Relaxed crystal structures

CaThRh4 (F-43m), relaxed in r2SCAN:
{"group": "F-43m", "cell": {"a": 7.558}, "sites": [["Ca", "4a", 0, 0, 0], ["Th", "4c", 0.25, 0.25, 0.25], ["Rh", "16e", 0.6254, 0.6254, 0.6254]]}

SrRh2B2 (Fddd), relaxed in r2SCAN:
{"group": "Fddd", "origin": 2, "cell": {"a": 6.033, "b": 9.398, "c": 10.639}, "sites": [["Sr", "8a", 0.125, 0.125, 0.125], ["Rh", "16g", 0.125, 0.125, 0.4943], ["B", "16f", 0.125, 0.4533, 0.125]]}

YRh2Ge2 (I4/mmm), relaxed in r2SCAN:
{"group": "I4/mmm", "cell": {"a": 4.109, "c": 10.304}, "sites": [["Y", "2a", 0, 0, 0], ["Rh", "4d", 0, 0.5, 0.25], ["Ge", "4e", 0, 0, 0.3779]]}

YRh2Ge2 (I4/mmm), relaxed in PBEsol:
{"group": "I4/mmm", "cell": {"a": 4.078, "c": 10.269}, "sites": [["Y", "2a", 0, 0, 0], ["Rh", "4d", 0, 0.5, 0.25], ["Ge", "4e", 0, 0, 0.3786]]}

La2Rh2In (P4/mbm), relaxed in r2SCAN:
{"group": "P4/mbm", "cell": {"a": 7.676, "c": 3.969}, "sites": [["La", "4g", 0.1703, 0.6703, 0], ["Rh", "4h", 0.3639, 0.8639, 0.5], ["In", "2b", 0, 0, 0.5]]}

ZrRhGe (Pnma), relaxed in r2SCAN:
{"group": "Pnma", "cell": {"a": 6.628, "b": 3.998, "c": 7.569}, "sites": [["Zr", "4c", 0.0212, 0.25, 0.1922], ["Rh", "4c", 0.1449, 0.25, 0.5669], ["Ge", "4c", 0.2664, 0.25, 0.8858]]}
